Relaxed structures: amorphous SiO2/HfO2 with an oxide layer of 50% Ga and 50% La

Each slab has the added oxide between SiO2 below and HfO2 above. Learned potentials melted, quenched and relaxed it. DFT then relaxed only its middle, for up to 12 steps.

A slab (Ga4Hf24La4O108Si24), relaxed in r2SCAN:
164
Lattice="10.5 0 0 0 10.5 0 0 0 29" pbc="T T F"
O 3.835 1.949 5.363
O 5.42 7.312 5.362
O 4.566 9.791 5.445
O 7.179 9.641 5.523
O 4.214 4.76 5.61
O 2.009 0.063 5.797
O 2.869 7.014 5.901
O 0.617 8.298 5.854
Si 5.799 8.831 5.928
O 9.753 10.49 5.855
Si 3.579 0.453 6.006
O 0.619 5.64 5.989
Si 4.319 6.324 6.105
O 7.817 1.751 6.212
Si 3.627 3.347 6.209
Si 8.202 0.136 6.335
O 2.006 3.444 6.387
Si 1.352 7.005 6.449
Si 0.658 9.84 6.351
O 9.778 3.491 6.497
Si 0.667 4.243 6.819
Si 8.435 2.931 7.197
O 5.976 8.555 7.521
O 3.978 0.544 7.584
O 4.425 3.103 7.605
O 7.401 4.099 7.72
O 4.625 6.351 7.708
O 8.092 10.269 7.93
O 0.725 9.852 7.96
O 1.272 7.04 8.083
Si 4.677 1.736 8.443
O 0.771 4.534 8.418
Si 5.634 7.336 8.534
O 8.822 2.155 8.564
O 6.238 1.427 8.767
O 9.279 5.941 8.808
Si 7.852 5.146 8.926
Si 7.788 0.97 8.978
Si 0.388 5.991 8.963
O 6.863 6.361 8.984
Si 1.302 10.005 9.513
O 2.835 9.473 9.715
O 3.851 2.063 9.785
O 4.79 7.731 9.826
O 1.392 1.115 9.923
O 7.709 4.328 10.313
O 7.87 0.412 10.499
O 0.922 6.078 10.464
Si 4.178 9.048 10.521
O 5.365 10.139 10.469
Si 2.51 2.048 10.644
O 0.385 9.17 10.588
O 2.005 3.581 11.028
Si 6.737 10.097 11.38
Si 1.458 5.042 11.561
O 7.135 8.512 11.559
Si 6.966 4.479 11.747
O 6.429 5.996 11.985
O 3.092 1.514 12.095
O 5.859 3.397 12.105
O 3.937 8.749 12.09
Si 0.357 9.173 12.26
O 2.715 5.715 12.353
O 1.049 0.102 12.562
O 0.258 4.795 12.601
Si 7.277 7.273 12.593
O 8.799 6.639 12.68
O 6.416 0.259 12.798
O 8.192 4.14 12.837
O 9.395 9.293 12.912
Ga 3.027 7.485 12.978
O 1.226 7.969 12.993
Si 2.217 0.857 13.334
Si 9.342 5.226 13.269
La 3.836 3.746 13.354
La 7.003 2.258 14.115
O 6.689 7.635 14.066
O 1.72 2.115 14.209
O 2.922 10.409 14.425
O 3.914 7.255 14.585
La 5.195 9.738 14.648
Ga 9.098 9.553 14.695
O 9.626 5.222 14.838
O 4.814 2.228 14.914
O 5.712 4.676 14.86
O 7.622 0.124 15.213
O 2.968 4.508 15.421
La 1.288 6.382 15.421
O 10.1 0.336 15.583
Hf 5.682 6.511 15.636
O 9.667 8.041 15.591
O 8.57 2.879 15.675
Hf 1.446 1.079 16.036
Hf 4.345 3.537 16.457
O 5.605 8.511 16.608
Hf 8.868 4.554 16.71
O 7.659 6.233 16.703
Hf 8.672 1.158 16.89
O 2.878 2.163 16.968
Ga 8.709 7.771 17.103
O 1.891 9.983 17.095
O 6.706 1.8 17.191
O 0.177 2.199 17.181
O 5.065 5.408 17.247
O 0.051 5.401 17.283
O 2.06 7.165 17.337
O 7.972 9.497 17.679
O 8.596 3.256 18.381
Hf 2.738 8.762 18.353
O 4.634 2.88 18.535
Hf 5.912 9.347 18.537
O 4.137 10.383 18.573
Ga 3.309 1.545 18.671
O 9.722 7.734 18.682
O 9.399 0.69 18.949
Hf 1.061 6.116 18.93
O 4.545 7.807 18.93
Hf 6.584 2.563 19.022
O 2.966 5.378 19.058
Hf 0.032 2.475 19.166
Hf 4.802 5.804 19.227
O 1.693 1.278 19.56
Hf 8.908 9.34 19.583
O 6.725 0.637 19.672
O 0.815 4.247 19.657
O 6.417 4.5 19.687
O 1.595 7.961 19.738
O 7.112 8.202 19.693
O 0.064 2.615 21.324
O 5.309 2.631 21.323
O 0.067 6.118 21.325
O 5.312 6.121 21.323
O 0.06 9.624 21.318
O 5.311 9.619 21.316
O 2.588 2.625 21.522
O 7.837 2.625 21.517
O 2.591 6.122 21.518
O 7.843 6.119 21.512
O 2.588 9.624 21.511
O 7.834 9.62 21.522
Hf 1.472 0.873 21.805
Hf 6.725 0.873 21.804
Hf 1.475 4.373 21.81
Hf 6.721 4.373 21.808
Hf 1.475 7.874 21.802
Hf 6.724 7.868 21.804
Hf 4.059 2.625 22.909
Hf 9.309 2.62 22.906
Hf 4.06 6.124 22.908
Hf 9.308 6.119 22.905
Hf 4.059 9.623 22.899
Hf 9.311 9.62 22.904
O 0.102 0.868 23.278
O 2.912 0.872 23.33
O 5.351 0.875 23.271
O 8.162 0.874 23.331
O 0.102 4.369 23.28
O 2.911 4.376 23.339
O 5.353 4.376 23.282
O 8.161 4.373 23.334
O 0.102 7.875 23.272
O 2.912 7.877 23.329
O 5.352 7.873 23.275
O 8.162 7.866 23.331

A slab (Ga4Hf24La4O108Si24), relaxed in r2SCAN:
164
Lattice="10.5 0 0 0 10.5 0 0 0 29" pbc="T T F"
O 3.696 0.195 5.283
O 1.957 2.213 5.32
O 0.95 10.071 5.37
O 6.264 9.827 5.483
Si 2.177 0.62 5.743
O 9.173 5.46 5.747
O 7.103 7.134 5.656
O 8.821 9.131 5.666
O 6.562 4.452 5.751
O 1.336 4.87 5.837
O 0.394 7.495 5.998
Si 5.102 0.3 6.139
O 3.919 3.954 6.095
Si 7.304 8.705 6.111
Si 2.313 3.588 6.187
Si 7.601 5.665 6.193
Si 10.387 9.056 6.154
O 5.554 1.892 6.259
Si 0.138 5.901 6.347
Si 5.445 3.518 6.553
O 2.238 0.575 7.351
O 4.855 10.169 7.623
O 2.057 3.175 7.734
O 6.982 8.707 7.724
O 10.259 9.547 7.696
O 7.612 5.646 7.816
O 0.058 5.784 7.962
O 5.776 3.847 8.143
Si 1.889 1.726 8.419
O 4.657 7.613 8.528
Si 5.565 8.991 8.489
O 0.335 1.472 8.815
Si 6.919 4.729 8.947
O 2.154 6.959 9.049
Si 10.296 10.442 9.025
Si 0.906 5.963 9.305
O 2.811 1.516 9.718
O 8.087 3.765 9.676
Si 3.681 6.872 9.664
O 8.851 0.048 9.765
O 1.365 4.49 9.852
O 5.621 9.621 9.989
O 0.864 9.718 10.008
O 3.846 5.354 10.113
O 6.364 5.625 10.108
O 10.457 6.556 10.522
O 3.708 7.731 11.076
Si 8.616 3.581 11.227
Si 8.567 0.444 11.329
Si 2.953 1.434 11.3
Si 1.26 4.109 11.407
Si 5.572 10.24 11.478
O 4.542 1.101 11.558
O 8.418 2.01 11.551
O 10.215 3.712 11.605
La 5.224 4.468 11.615
Si 0.814 9.723 11.608
O 2.386 2.915 11.868
O 7.124 10.45 11.86
O 2.009 0.314 12.091
Si 0.467 6.733 12.059
O 1.103 8.242 12.149
O 9.867 10.281 12.107
O 7.706 4.487 12.194
O 1.532 5.469 12.306
Si 4.385 7.763 12.556
O 5.01 9.263 12.624
O 5.449 6.58 12.809
O 9.856 6.677 13.231
O 3.289 7.694 13.772
O 5.374 4.109 14.107
La 7.478 5.86 14.111
O 10.184 1.729 14.267
O 8.352 8.678 14.444
Ga 9.984 7.922 14.649
O 7.932 3.368 14.698
La 1.712 1.083 14.768
O 5.044 1.228 14.761
O 1.053 8.877 14.787
Ga 6.202 2.622 14.965
Si 2.567 8.314 15.094
Si 8.959 2.2 15.198
O 7.859 1.01 15.477
O 3.217 9.754 15.537
La 4.188 4.942 15.849
Ga 7.867 9.717 15.829
O 5.993 6.428 15.934
Ga 4.818 10.494 16.047
O 9.632 6.959 16.144
O 2.702 7.154 16.214
O 2.638 2.524 16.266
O 6.123 9.242 16.329
O 9.665 2.693 16.575
O 5.824 3.187 16.716
O 8.567 9.309 17.528
Hf 5.964 7.577 17.585
O 4.491 0.747 17.848
O 0.912 0.803 17.997
O 4.416 6.06 18.038
Hf 9.711 7.564 17.994
O 4.216 8.597 18.027
O 0.995 8.653 18
O 0.867 6.126 18.131
Hf 2.634 1.979 18.17
O 7.773 6.656 18.199
Hf 2.568 7.398 18.339
O 7.875 1.387 18.37
Hf 6.007 2.237 18.437
Hf 9.851 2.19 18.433
O 1.225 3.212 18.909
O 4.054 3.215 18.914
O 9.33 3.946 19.268
O 6.33 8.987 19.31
O 6.423 3.883 19.465
Hf 7.99 10.12 19.49
Hf 4.436 9.922 19.603
Hf 0.922 9.953 19.61
Hf 0.69 4.959 19.662
Hf 4.564 4.964 19.703
Hf 7.853 5.31 19.672
O 9.618 8.93 19.764
O 2.638 8.764 19.935
O 2.723 0.829 19.993
O 2.654 5.914 20.027
O 5.976 0.914 20.114
O 9.759 0.947 20.112
O 9.644 6.295 20.123
O 6.071 6.275 20.185
O 0.891 5 21.765
O 4.394 5.002 21.766
O 7.895 5.001 21.762
O 0.889 10.251 21.767
O 4.386 10.251 21.766
O 7.891 10.251 21.766
O 0.894 2.279 21.964
O 4.395 2.278 21.966
O 7.896 2.28 21.963
O 0.894 7.528 21.96
O 4.394 7.53 21.96
O 7.892 7.529 21.957
Hf 2.644 6.418 22.247
Hf 6.143 6.417 22.246
Hf 9.643 6.417 22.245
Hf 2.643 1.167 22.252
Hf 6.146 1.169 22.25
Hf 9.644 1.166 22.252
Hf 7.892 9.001 23.349
Hf 0.894 3.753 23.352
Hf 4.395 3.753 23.352
Hf 7.896 3.756 23.35
Hf 0.892 9.003 23.35
Hf 4.392 9.004 23.351
O 2.644 5.048 23.721
O 6.146 5.049 23.72
O 9.643 5.052 23.723
O 2.641 10.298 23.724
O 6.14 10.299 23.722
O 9.642 10.3 23.727
O 2.643 2.607 23.78
O 6.147 2.609 23.777
O 9.645 2.61 23.777
O 2.642 7.858 23.773
O 6.143 7.857 23.773
O 9.641 7.858 23.77

A slab (Ga4Hf24La4O108Si24), relaxed in r2SCAN:
164
Lattice="10.5 0 0 0 10.5 0 0 0 29" pbc="T T F"
O 6.327 1.685 5.235
O 8.274 3.358 5.154
O 5.627 4.313 5.469
O 10.084 5.055 5.563
O 4.597 10.316 5.595
O 1.891 0.118 5.694
Si 6.782 3.162 5.726
O 0.167 2.249 5.868
Si 9.652 3.538 6.01
O 1.067 7.062 6.016
O 9.02 7.674 6.035
O 9.786 10.264 5.995
O 7.184 9.766 6.098
Si 5.993 0.391 6.163
O 3.271 8.268 6.235
O 3.303 5.57 6.311
Si 3.222 9.884 6.316
Si 0.534 0.724 6.398
Si 10.114 6.482 6.373
Si 8.67 9.215 6.526
Si 4.653 4.762 6.735
Si 2.508 6.942 6.728
O 6.888 3.154 7.354
O 4.352 3.371 7.572
O 9.363 3.619 7.593
O 5.704 0.952 7.687
O 5.41 5.811 7.701
O 3.261 10.345 7.868
O 0.81 0.624 8.027
O 9.987 6.098 7.965
O 8.748 9.251 8.148
Si 5.638 2.513 8.16
O 2.224 7.022 8.32
Si 9.175 4.836 8.632
O 6.569 7.898 8.645
Si 2.168 0.381 8.917
O 7.698 5.417 8.896
Si 6.348 6.304 8.901
Si 7.645 8.955 9.303
O 5.926 2.392 9.733
O 2.768 1.572 9.862
Si 2.315 6.66 9.889
O 7.053 10.357 9.868
O 1.69 9.762 10.002
O 9.698 4.354 10.102
O 3.054 5.184 10.141
O 5.678 5.916 10.304
O 0.857 6.783 10.527
O 8.337 8.16 10.532
Si 6.257 1.043 10.66
O 3.489 7.406 10.808
Si 4.241 5.922 11.044
O 4.822 0.454 11.113
Si 3.485 1.368 11.349
Ga 10.317 5.63 11.324
O 10.451 0.744 11.474
Si 1.177 10.214 11.476
La 9.224 2.53 11.814
O 7.122 1.668 11.866
Si 7.966 7.777 12.064
O 2.466 0.413 12.247
O 3.826 2.662 12.181
O 8.777 6.284 12.244
O 0.862 8.886 12.321
O 6.459 7.764 12.478
O 0.319 4.412 12.608
O 4.45 5.504 12.565
O 8.815 8.766 13.042
Si 10.337 8.644 13.517
La 5.277 3.474 13.717
O 8.127 3.851 13.751
Ga 8.916 5.667 14.047
La 4.785 7.478 14.05
Si 1.001 4.142 14.099
O 0.112 7.112 14.072
O 1.377 2.62 14.24
O 2.038 5.355 14.474
O 2.549 8.003 14.589
O 0.063 9.752 14.677
O 5.64 5.231 14.993
Si 1.528 6.846 14.974
La 2.479 0.618 15.099
O 10.206 4.552 15.102
O 8.025 6.72 15.2
O 4.884 9.935 15.338
Ga 8.807 3.381 15.428
O 4.059 2.284 15.696
O 7.532 9.772 15.959
O 8.437 1.75 16.128
Hf 9.426 10.404 16.159
Hf 6.728 5.973 16.433
O 5.004 7.2 16.394
Si 6.03 10.095 16.435
O 1.056 6.838 16.501
O 0.479 1.12 16.581
O 7.727 4.207 16.678
O 6.057 1.053 17.299
O 2.928 0.467 17.508
Hf 4.149 2.083 17.651
O 5.784 9.194 17.844
O 9.787 9.233 17.761
Hf 7.586 2.536 17.933
Ga 0.751 2.122 18.114
O 2.36 3.135 18.053
O 5.734 3.444 18.086
O 9.665 3.156 18.151
Hf 4.456 7.57 18.238
Hf 0.452 7.447 18.27
O 2.549 8.362 18.265
O 9.279 6.328 18.445
O 6.312 6.343 18.488
O 3.927 5.831 19.121
O 7.945 0.908 19.176
Hf 2.632 10.088 19.336
O 0.8 0.722 19.36
O 1.038 5.878 19.387
O 4.385 0.826 19.507
Hf 9.664 4.719 19.491
Hf 2.473 4.491 19.598
Hf 5.774 4.783 19.576
Hf 9.503 10.058 19.622
Hf 6.103 10.224 19.566
O 7.709 3.845 19.82
O 0.596 8.716 20.015
O 4.457 8.792 20.003
O 0.747 3.472 20.122
O 4.22 3.522 20.127
O 7.777 8.989 20.076
O 2.513 4.742 21.684
O 6.015 4.746 21.685
O 9.506 4.747 21.686
O 2.513 9.991 21.679
O 6.014 9.995 21.681
O 9.505 9.995 21.68
O 2.517 2.216 21.875
O 6.018 2.218 21.88
O 9.516 2.219 21.878
O 2.516 7.465 21.877
O 6.016 7.467 21.881
O 9.515 7.468 21.878
Hf 0.767 3.331 22.166
Hf 4.267 3.331 22.166
Hf 7.766 3.336 22.169
Hf 0.766 8.579 22.162
Hf 4.268 8.58 22.163
Hf 7.765 8.585 22.166
Hf 2.517 0.743 23.262
Hf 6.017 0.745 23.266
Hf 9.515 0.746 23.265
Hf 2.516 5.994 23.267
Hf 6.017 5.995 23.27
Hf 9.515 5.996 23.27
O 0.765 4.7 23.637
O 4.266 4.7 23.64
O 7.764 4.702 23.648
O 0.764 9.95 23.632
O 4.265 9.949 23.635
O 7.764 9.951 23.642
O 0.768 1.891 23.691
O 4.266 1.89 23.692
O 7.767 1.893 23.693
O 0.767 7.142 23.692
O 4.266 7.142 23.694
O 7.767 7.144 23.695

A slab (Ga4Hf24La4O108Si24), relaxed in r2SCAN:
164
Lattice="10.5 0 0 0 10.5 0 0 0 29" pbc="T T F"
O 10.432 10.447 5.002
O 2.629 0.649 5.102
O 0.204 5.222 5.1
O 7.85 9.579 5.125
O 2.8 4.302 5.219
O 0.784 2.546 5.28
O 5.471 4.987 5.331
O 8.093 5.905 5.29
O 6.049 7.687 5.484
O 9.876 7.841 5.453
O 5.212 10.276 5.498
Si 1.084 0.961 5.583
Si 1.238 4.073 5.681
Si 9.383 9.387 5.695
O 4.524 2.376 5.815
Si 6.55 6.152 5.798
Si 9.622 6.257 5.8
Si 4.257 4.004 5.914
Si 6.425 9.243 5.883
Si 4.026 0.804 5.971
O 1.032 0.646 7.171
O 1.184 4.244 7.293
O 9.28 9.691 7.3
O 6.723 6.075 7.392
O 9.85 6.064 7.419
O 3.598 0.367 7.504
O 4.113 4.438 7.472
O 6.734 9.429 7.485
Si 8.024 10.09 8.248
Si 2.177 0.593 8.293
O 7.815 1.216 8.339
Si 0.467 5.274 8.313
O 5.628 2.714 8.618
Si 4.604 3.961 8.911
O 1.745 6.116 8.902
Si 6.642 6 8.982
O 1.772 1.837 9.278
O 7.953 5.163 9.318
O 2.319 9.787 9.292
Si 6.677 1.766 9.383
O 5.531 5.046 9.603
O 10.334 4.723 9.679
O 8.274 9.417 9.738
O 3.299 4.12 9.848
O 6.32 7.372 9.793
O 0.193 8.495 9.806
O 5.888 0.468 9.922
Si 2.67 5.641 10.176
Si 9.055 5.332 10.45
O 3.763 6.861 10.352
Si 1.353 9.38 10.511
O 7.321 2.556 10.637
Si 9.275 8.432 10.552
Si 0.928 1.801 10.676
O 9.91 2.331 10.683
O 8.954 6.891 10.803
O 0.692 0.255 11.046
Si 5.149 7.435 10.956
Si 5.226 0.095 11.359
O 4.959 9.001 11.372
O 3.822 0.92 11.451
O 1.915 5.461 11.545
Si 8.649 2.812 11.553
O 8.75 4.428 11.754
O 1.743 2.484 11.889
O 1.677 8.646 11.934
O 9.487 8.923 12.138
O 5.619 6.649 12.311
Si 3.127 1.918 12.535
O 6.172 0.598 12.556
O 8.373 2.156 12.992
O 4.051 3.163 12.966
Si 0.404 8.338 12.97
O 0.365 6.819 13.325
La 6.12 2.932 13.745
La 2.351 5.726 13.66
La 8.105 10.346 13.695
O 2.723 0.963 13.809
Ga 5.546 7.356 13.992
O 0.379 9.269 14.292
O 3.803 7.572 14.466
O 6.306 8.993 14.505
Ga 1.373 1.611 14.84
O 1.613 3.415 14.991
O 10.056 1.144 15.076
O 5.554 1.249 15.243
O 6.606 6.59 15.37
La 4.013 9.737 15.59
O 9.362 4.225 15.655
O 1.326 6.302 15.864
O 8.51 9.45 15.949
O 6.004 3.867 16.005
Ga 9.349 2.497 16.126
Ga 7.056 8.311 16.196
Hf 10.448 9.648 16.242
O 1.727 0.328 16.261
Hf 0.684 4.483 16.429
O 7.882 1.752 16.847
Hf 5.803 2.102 17.018
Hf 6.706 5.447 17.075
O 5.638 8.802 17.288
O 3.866 1.053 17.548
O 0.294 2.743 17.509
O 2.615 4.806 17.525
O 3.106 8.293 17.508
O 7.873 7.245 17.611
Hf 1.755 6.846 17.724
O 0.151 8.201 17.712
O 10.169 0.304 17.927
O 7.889 4.344 18.142
Hf 1.627 1.175 18.153
O 0.1 5.53 18.285
O 5.207 6.02 18.283
O 6.358 0.981 18.653
Hf 8.391 0.973 18.69
O 5.051 3.137 18.663
Hf 4.633 8.045 18.834
Hf 9.092 7.889 19.012
Hf 3.803 4.611 19.069
O 2.586 2.652 19.416
Hf 9.332 4.398 19.444
O 2.066 10.283 19.426
Hf 4.422 1.105 19.498
O 2.792 6.457 19.466
O 8.158 9.605 19.549
O 9.002 2.41 19.801
O 4.802 9.73 19.879
O 8.612 6.277 20.028
O 5.811 7.761 20.814
O 0.472 4.575 20.984
O 5.588 4.864 21.014
O 0.412 7.976 21.016
O 0.583 1.052 21.203
O 5.792 1.135 21.211
O 3.058 4.638 21.213
O 2.98 8.1 21.154
O 2.998 0.982 21.299
Hf 2.158 2.846 21.44
Hf 6.984 9.795 21.446
O 8.253 4.339 21.503
Hf 1.951 6.301 21.459
Hf 1.869 9.797 21.523
Hf 7.194 6.165 21.63
O 8.229 8.191 21.674
O 8.303 0.707 22.099
Hf 7.105 2.644 22.589
Hf 4.468 8.073 22.568
Hf 9.831 4.525 22.687
Hf 4.587 4.774 22.722
Hf 9.89 7.866 22.724
Hf 4.519 0.887 22.82
Hf 10.065 1.187 22.82
O 3.744 2.851 22.891
O 0.828 2.85 22.966
O 0.637 6.277 23.028
O 5.816 6.603 23.004
O 5.763 9.61 23.016
O 8.697 6.217 23.147
O 3.324 6.391 23.057
O 3.213 9.734 23.129
O 0.236 9.761 23.172
O 8.915 2.797 23.528
O 6.276 4.13 23.508
O 6.045 1.577 23.828

A slab (Ga4Hf24La4O108Si24), relaxed in r2SCAN:
164
Lattice="10.5 0 0 0 10.5 0 0 0 29" pbc="T T F"
O 8.019 7.15 5.139
O 6.321 9.27 5.244
O 5.318 6.712 5.39
O 4.869 4.063 5.531
O 8.17 0.663 5.594
Si 6.573 7.713 5.717
O 5.598 1.404 5.766
O 0.346 6.641 5.786
O 3.066 2.214 5.944
Si 6.651 0.181 6.031
O 2.818 5.676 6.037
Si 4.449 5.534 6.131
O 0.367 1.914 6.182
Si 9.285 6.987 6.177
Si 4.62 2.615 6.264
O 8.524 3.012 6.363
Si 9.27 1.555 6.459
O 1.88 10.378 6.509
Si 1.857 1.486 6.741
Si 1.638 6.504 6.788
O 9.398 8.479 6.83
O 8.886 5.684 7.06
O 2.342 7.92 7.108
O 6.735 7.722 7.336
Si 8.494 4.187 7.476
O 6.513 10.289 7.629
O 4.791 5.529 7.726
Si 1.972 9.331 7.742
O 9.37 0.597 7.782
O 4.869 2.918 7.865
Si 9.541 9.507 8.086
O 7.057 4.287 8.176
O 2.27 1.735 8.329
O 1.124 5.967 8.254
Si 6.81 8.898 8.446
O 9.59 3.572 8.504
Si 5.484 4.293 8.521
O 0.569 9.319 8.579
O 3.149 9.835 8.735
O 8.319 9.028 9.081
Si 3.015 0.798 9.451
O 5.669 8.624 9.573
Si 1.309 5.918 9.871
O 4.512 1.163 9.966
Si 10.034 3.434 10.056
O 5.25 4.54 10.081
O 2.853 5.609 10.284
O 0.503 2.218 10.352
O 0.286 4.816 10.488
O 0.87 7.312 10.547
O 2.175 0.617 10.787
O 8.668 3.171 10.935
Si 4.713 8.474 10.904
Si 4.286 5.451 11.026
O 3.102 8.547 11.044
O 9.41 0.562 11.095
O 6.888 1.158 11.08
Si 0.639 0.816 11.332
Si 5.309 0.888 11.349
O 4.981 6.909 11.368
Si 8.321 1.726 11.556
Si 1.62 8.242 11.683
O 5.202 9.789 11.792
O 0.645 9.555 11.854
O 4.133 4.574 12.363
O 4.798 1.917 12.481
O 0.705 1.441 12.85
O 1.704 7.38 13.046
La 8.824 9.642 13.1
O 8.433 1.539 13.186
Si 4.909 3.39 13.193
O 6.474 3.786 13.365
O 9.442 3.942 13.666
La 0.304 5.839 14.152
Hf 10.173 2.236 14.283
O 7.093 8.804 14.382
O 9.764 8.14 14.522
O 4.213 3.329 14.613
Hf 7.674 4 14.89
O 8.396 5.851 14.986
O 0.926 3.657 15.287
O 10.045 0.191 15.35
Hf 7.97 7.637 15.661
La 4.313 8.054 15.664
O 8.706 2.431 15.828
O 2.379 9.29 15.781
Hf 0.511 8.841 16.037
Ga 4.395 4.203 16.197
O 6.297 4.472 16.303
O 0.513 6.755 16.323
O 3.494 5.917 16.381
O 6.264 7.188 16.563
O 3.036 2.964 16.791
Si 1.494 3.38 16.764
Hf 9.478 1.071 17.189
O 0.743 2.065 17.361
O 9.063 8.061 17.361
La 2.97 0.665 17.646
O 4.619 9.417 17.572
O 0.607 9.895 17.793
O 1.252 4.589 17.874
O 7.918 10.402 17.881
O 8.313 5.352 18.123
Hf 6.213 5.915 18.15
O 4.653 4.493 18.152
Hf 10.2 6.276 18.165
O 5.023 1.593 18.281
Ga 3.001 5.906 18.288
O 8.627 2.287 18.525
O 1.623 7.166 18.679
Ga 6.744 1.097 18.802
O 4.445 6.952 18.818
O 6.758 7.684 19.213
Hf 8.315 8.917 19.346
Hf 4.906 8.767 19.411
O 2.696 2.348 19.552
Hf 4.601 3.155 19.605
Hf 8.184 3.853 19.592
Hf 1.038 8.89 19.58
O 9.864 7.562 19.689
Ga 1.447 3.746 19.752
O 2.958 9.722 19.808
O 10.16 4.633 19.906
O 6.569 2.51 19.977
O 2.902 4.934 19.997
O 6.482 4.982 20.002
O 6.491 10.116 19.991
O 9.929 10.133 20.05
O 1.231 3.687 21.658
O 4.727 3.689 21.66
O 8.236 3.691 21.66
O 1.227 8.939 21.652
O 4.737 8.94 21.654
O 8.231 8.941 21.653
O 1.235 0.967 21.841
O 4.73 0.968 21.846
O 8.232 0.967 21.846
O 4.731 6.215 21.848
O 8.23 6.216 21.849
O 1.232 6.213 21.851
Hf 2.981 5.096 22.143
Hf 6.48 5.099 22.14
Hf 9.981 5.097 22.143
Hf 2.981 10.349 22.132
Hf 9.983 10.348 22.133
Hf 6.481 10.35 22.134
Hf 1.234 2.431 23.239
Hf 4.73 2.432 23.241
Hf 8.234 2.432 23.239
Hf 1.231 7.683 23.237
Hf 4.732 7.684 23.237
Hf 8.231 7.687 23.238
O 2.977 3.723 23.616
O 6.482 3.726 23.611
O 9.986 3.725 23.617
O 2.979 8.973 23.6
O 6.483 8.979 23.609
O 9.98 8.977 23.608
O 2.981 1.279 23.666
O 6.481 1.285 23.662
O 9.985 1.282 23.659
O 2.984 6.533 23.669
O 6.48 6.536 23.666
O 9.979 6.535 23.666

A slab (Ga4Hf24La4O108Si24), relaxed in r2SCAN:
164
Lattice="10.5 0 0 0 10.5 0 0 0 29" pbc="T T F"
O 5.676 0.878 5.049
O 5.989 3.707 5.182
O 4.788 8.552 5.265
O 7.83 5.786 5.457
O 5.156 6.067 5.812
Si 5.959 2.256 5.932
O -0.001 6.681 5.904
O 2.629 6.923 5.944
Si 5.198 10.013 5.868
Si 6.423 5.077 5.958
Si 4.192 7.309 6.171
O 2.158 2.069 6.326
O 1.403 4.589 6.321
Si 8.938 6.659 6.312
O 8.448 8.192 6.305
O 8.978 0.225 6.54
O 3.774 10.405 6.538
O 7.445 2.252 6.555
Si 1.363 6.176 6.644
O 10.113 2.678 6.847
O 6.44 9.789 6.89
O 4.737 2.256 7.032
Si 1.163 3.161 7.008
Si 3.377 1.341 7.122
Si 8.029 9.513 7.098
Si 8.837 1.728 7.152
O 6.666 4.734 7.552
O 8.926 6.031 7.822
O 4.245 7.67 7.769
O 1.363 6.406 8.272
O 6.693 7.176 8.393
Si 7.486 5.762 8.506
O 2.813 1.052 8.619
O 1.645 3.34 8.563
O 8.263 9.516 8.708
O 8.643 1.626 8.76
Si 5.213 7.354 9.009
Si 8.017 0.373 9.561
Si 2.111 2.144 9.605
O 6.411 0.549 9.818
Si 1.139 6.167 9.834
O 5.206 8.701 9.947
O 7.395 5.161 10.008
O 5.035 6.206 10.109
O 10.345 5.232 10.251
O 0.97 1.375 10.428
O 0.854 7.66 10.445
O 2.426 5.51 10.469
Si 5.436 10.074 10.692
O 3.183 2.662 10.8
O 3.965 0.199 11.031
O 8.76 0.361 11.004
Si 6.226 5.607 11.104
O 9.169 3.008 11.16
Si 10.033 4.336 11.552
Si 3.673 1.54 11.889
Si 8.872 1.658 11.969
O 7.039 6.777 11.961
Si 0.639 7.922 12.018
Ga 0.942 0.683 12.095
O 5.418 4.662 12.069
O 6.135 10.07 12.185
O 9.564 7.666 12.34
La 3.105 5.038 12.448
O 0.76 3.979 12.528
O 1.059 9.431 12.471
O 8.99 5.089 12.597
O 4.982 1.896 12.752
Si 8.415 6.618 12.802
O 7.539 1.816 12.858
O 1.676 7.064 12.937
O 2.483 1.288 13.002
Si 6.238 0.907 13.113
O 10.053 1.402 13.059
O 8.223 6.721 14.394
O 6.22 0.472 14.65
O 2.801 3.748 14.602
La 2.33 8.65 14.61
La 9.847 3.482 14.673
Ga 2.211 1.9 15.04
O 5.585 4.762 15.283
O 1.359 0.313 15.404
O 4.027 1.62 15.438
Ga 4.398 3.479 15.54
O 3.161 6.614 15.491
O 0.149 8.383 15.502
O 0.296 5.483 15.645
Ga 9.571 6.899 15.624
Si 5.14 0.438 15.857
O 4.411 9.515 15.917
O 8.049 3.51 15.986
O 8.805 0.839 16.2
O 1.126 2.923 16.343
Hf 2.17 5.172 16.353
Hf 10.301 10.19 16.59
Hf 6.904 4.979 16.682
O 8.313 6.446 16.941
O 5.783 1.169 17.156
O 3.619 3.73 17.247
Hf 8.017 2.002 17.662
La 4.474 7.711 17.662
O 9.867 8.642 17.939
O 2.259 6.276 17.988
O 6.499 3.45 18.099
O 2.541 9.085 18.077
O 0.158 0.705 18.241
O 9.535 3.299 18.233
O 5.834 5.871 18.233
O 6.618 8.661 18.198
Hf 0.96 2.428 18.372
Hf 4.553 2.313 18.605
Hf 1.042 7.759 18.711
O 2.694 1.464 18.814
Hf 8.28 7.558 18.752
O 7.632 0.838 19.147
O 10.229 6.351 19.171
O 4.811 0.676 19.738
Hf 6.466 9.922 19.823
Hf 3.002 10.062 19.846
Hf 9.64 4.579 19.906
Hf 6.384 4.655 19.881
O 7.931 5.937 19.872
O 0.854 3.457 20.115
O 4.507 8.716 20.103
O 4.728 3.47 20.18
O 7.962 3.475 20.348
O 1.369 8.743 20.331
O 8.006 8.685 20.359
O 2.818 4.69 21.963
O 6.315 4.693 21.962
O 9.809 4.694 21.963
O 2.817 9.94 21.963
O 6.316 9.943 21.964
O 9.809 9.945 21.965
O 2.821 2.164 22.155
O 6.322 2.166 22.16
O 9.821 2.168 22.16
O 2.822 7.414 22.156
O 6.322 7.417 22.161
O 9.82 7.418 22.16
Hf 1.071 3.28 22.447
Hf 4.571 3.281 22.447
Hf 8.07 3.284 22.45
Hf 1.072 8.53 22.448
Hf 4.572 8.531 22.448
Hf 8.07 8.534 22.452
Hf 2.821 0.695 23.547
Hf 9.82 0.698 23.549
Hf 2.822 5.944 23.546
Hf 6.321 5.944 23.549
Hf 9.82 5.947 23.548
Hf 6.321 0.696 23.55
O 1.068 4.651 23.915
O 4.571 4.65 23.919
O 8.066 4.654 23.922
O 1.068 9.901 23.917
O 4.572 9.901 23.92
O 8.066 9.905 23.924
O 1.074 1.842 23.974
O 4.569 1.843 23.974
O 8.072 1.846 23.976
O 1.073 7.092 23.973
O 4.571 7.092 23.974
O 8.072 7.095 23.976
